Relaxed surfaces of CaMnO3 (Pnma)

Miller indices refer to the conventional cell with roughly a = 5.3 Å, b = 7.4 Å, c = 5.3 Å. A slab's termination, or an adsorbate's site, needn't be the most stable one. Unless it was free, the lattice is the bulk crystal's, which may come from another functional.

A (012) slab (20 Ca, 20 Mn and 60 O atoms, net moment 4 μB), relaxed in r2SCAN+U:
100
Lattice="5.2807 0 0 0 15.7665 0 0 0 28.0667" pbc="T T F"
O 0.097 5.67 7.173
O 3.453 13.571 7.199
Ca 5.034 12.043 7.961
O 1.195 10.369 8.487
Mn 0.218 6.369 8.578
O 5.094 8.07 8.596
Mn 2.675 14.082 8.587
Ca 2.637 8.472 8.739
O 4.237 2.028 8.757
O 3.863 10.356 8.755
O 2.536 0.023 9.153
Ca 0.131 0.154 9.158
O 1.025 13.561 9.164
O 1.789 6.332 9.338
Mn 5.276 9.711 9.664
Mn 2.825 1.867 9.759
O 3.753 13.224 9.771
O 2.521 3.637 9.928
O 4.549 5.711 9.852
Ca 5.192 3.529 10.325
Ca 2.461 11.329 10.32
O 1.539 8.984 10.686
O 0.111 11.311 10.677
O 1.075 1.582 10.759
Mn 2.702 5.328 10.796
Mn 5.275 13.157 10.957
O 4.16 8.911 11.077
O 5.171 15.026 11.173
O 3.685 1.485 11.277
Ca 0.19 7.049 11.611
Ca 2.832 14.954 11.667
O 2.663 6.889 11.864
O 1.078 4.676 11.962
O 1.553 13.06 11.952
Mn 2.671 8.726 12.129
Mn 0.021 0.897 12.185
O 3.789 4.488 12.237
O 4.195 12.926 12.426
O 2.709 10.628 12.487
Ca 2.421 2.714 12.792
Ca 5.086 10.476 12.846
O 1.474 0.292 13.124
O 0.068 2.509 13.127
O 1.112 8.587 13.33
Mn 5.262 4.382 13.367
Mn 2.629 12.267 13.404
O 4.144 0.145 13.491
O 3.761 8.47 13.741
O 5.189 6.242 13.759
Ca 2.805 6.096 14.011
Ca 0.165 14.07 14.056
O 1.121 11.696 14.326
O 2.549 13.924 14.308
O 1.504 4.255 14.575
Mn 2.621 0.017 14.7
Mn 5.269 7.9 14.663
O 3.752 11.579 14.737
O 2.708 1.891 14.939
O 4.115 4.108 14.942
Ca 2.446 9.69 15.22
Ca 5.061 1.685 15.275
O 1.555 7.24 15.641
O 0.068 9.538 15.58
O 1.148 15.679 15.829
Mn 2.661 3.503 15.881
Mn 0.03 11.44 15.937
O 4.194 7.107 16.114
O 3.719 15.49 16.104
O 0.023 13.277 16.203
Ca 0.192 5.212 16.399
Ca 2.831 13.117 16.455
O 1.044 2.914 16.79
O 2.53 5.14 16.894
O 1.52 11.255 16.99
Mn 2.635 7.01 17.11
O 3.715 2.818 17.308
Mn 0.062 14.838 17.27
O 2.752 8.855 17.39
O 4.179 11.182 17.381
Ca 2.552 0.871 17.742
Ca 5.102 8.837 17.747
O 5.162 0.763 18.138
O 1.908 14.455 18.215
Mn 0.185 2.533 18.307
O 1.113 6.942 18.295
Mn 2.636 10.455 18.403
O 4.43 13.834 18.728
Ca 2.771 4.246 18.909
O 5.176 4.377 18.913
O 3.665 6.605 18.903
O 1.596 2.371 19.31
O 1.223 9.81 19.312
Ca 5.277 11.694 19.327
Mn 0.034 6.084 19.48
O 2.454 12.096 19.471
Mn 2.859 13.797 19.488
O 3.836 9.797 19.58
Ca 2.393 8.123 20.106
O 0.813 6.595 20.868
O 2.737 14.496 20.894
